Relaxed structures: R-3 ZnTiO3(0001) on R-3 MgTiO3(0001)

1 cell of ZnTiO3(0001) on 1 of MgTiO3(0001), with [11-20] along [1-210]; the film is strained by −0.5% and −0.5% in the plane and +0.5% along its normal. The learned potential PET-MAD placed the film on the substrate, for up to three pairs of terminations. DFT then relaxed up to 6 Å on each side of the interface, with the rest of the substrate held and the rest of the film rigid, and the same atoms of each slab alone.

The interface (8 Mg, 48 O, 16 Ti and 8 Zn atoms), relaxed in r2SCAN+rVV10:
80
Lattice="5.0446 0 0 -2.5223 4.3688 0 0 0 50.4" pbc="T T F"
Mg 2.52 4.367 7.66
O 1.862 0.048 7.989
O 4.069 1.589 7.988
O 1.63 2.729 7.991
Ti -0.003 2.912 8.813
Ti 2.519 1.456 9.322
O 0.848 1.59 10.187
O -1.569 2.838 10.186
O 0.72 4.308 10.186
Mg 0 0.001 11.138
Mg 0 2.913 11.679
O 1.538 0.084 12.603
O 4.203 1.29 12.603
O 1.826 2.995 12.603
Ti 2.522 1.456 13.405
Ti 0 0 14.019
O 3.364 0.166 14.821
O 0.984 1.372 14.821
O 3.219 2.83 14.821
Mg 0 2.913 15.717
Mg 2.522 1.456 16.309
O -0.697 1.538 17.205
O 1.538 2.996 17.205
O -0.842 4.203 17.205
Ti 0 0 18.007
Ti 0 2.913 18.62
O 0.697 1.374 19.423
O -1.68 3.078 19.423
O 0.984 4.285 19.423
Mg 2.523 1.456 20.325
Mg -2.522 4.368 20.919
O 1.831 0.075 21.815
O 4.064 1.546 21.815
O 1.674 2.745 21.816
Ti 0 2.912 22.623
Ti 2.523 1.455 23.228
O 0.847 1.61 24.024
O -1.549 2.829 24.024
O 0.704 4.295 24.024
Mg -2.521 4.367 24.922
Zn 0.001 2.911 25.574
O 1.537 0.089 26.433
O 4.199 1.283 26.434
O 1.834 2.991 26.433
Ti 2.524 1.454 27.24
Ti -2.521 4.367 27.842
O 3.369 0.16 28.636
O 0.981 1.369 28.637
O 3.222 2.833 28.636
Zn 0.002 2.91 29.474
Zn 2.524 1.453 30.22
O -0.692 1.522 31.053
O 1.549 3.003 31.054
O -0.852 4.204 31.056
Ti -2.521 4.366 31.882
Ti 0.002 2.909 32.435
O 0.693 1.383 33.264
O -1.666 3.072 33.262
O 0.977 4.272 33.263
Zn 2.524 1.453 34.103
Zn -2.521 4.366 34.845
O 1.83 0.066 35.686
O 4.071 1.547 35.686
O 1.671 2.747 35.688
Ti 0.002 2.91 36.514
Ti 2.524 1.453 37.067
O 0.856 1.616 37.894
O -1.545 2.816 37.895
O 0.693 4.296 37.896
Zn -2.521 4.367 38.746
Zn 0.001 2.912 39.455
O 1.567 0.083 40.322
O 4.189 1.316 40.325
O 1.811 2.969 40.324
Ti 2.522 1.455 41.196
Ti 5.043 0 41.681
O 3.402 0.166 42.514
O 0.966 1.338 42.513
O 3.195 2.862 42.515
Zn -0.002 2.91 42.759

The strained slab of R-3 ZnTiO3(0001) alone (24 O, 8 Ti and 8 Zn atoms), relaxed in r2SCAN+rVV10:
40
Lattice="5.0446 0 0 -2.5223 4.3688 0 0 0 30.24" pbc="T T F"
Zn 0.003 2.908 6.832
O 1.56 0.112 7.077
O 4.167 1.284 7.078
O 1.848 2.957 7.078
Ti 2.525 1.451 7.91
Ti -2.52 4.364 8.388
O 3.379 0.135 9.264
O 0.959 1.369 9.264
O 3.238 2.849 9.264
Zn 0.003 2.907 10.145
Zn 2.525 1.451 10.847
O -0.691 1.519 11.698
O 1.55 3 11.698
O -0.85 4.2 11.7
Ti -2.519 4.363 12.526
Ti 0.003 2.906 13.079
O 0.695 1.38 13.908
O -1.665 3.069 13.906
O 0.978 4.269 13.908
Zn 2.525 1.45 14.748
Zn 2.525 4.363 15.49
O 1.832 0.063 16.33
O 4.073 1.544 16.331
O 1.672 2.744 16.332
Ti 0.003 2.907 17.158
Ti 2.525 1.45 17.711
O 0.858 1.613 18.538
O -1.544 2.813 18.54
O 0.695 4.293 18.54
Zn 2.525 4.364 19.39
Zn 0.002 2.909 20.099
O 1.568 0.08 20.967
O 4.191 1.313 20.97
O 1.812 2.966 20.968
Ti 2.523 1.452 21.841
Ti 2.522 4.365 22.325
O 3.403 0.163 23.159
O 0.967 1.335 23.158
O 3.197 2.859 23.16
Zn -0.001 2.907 23.403
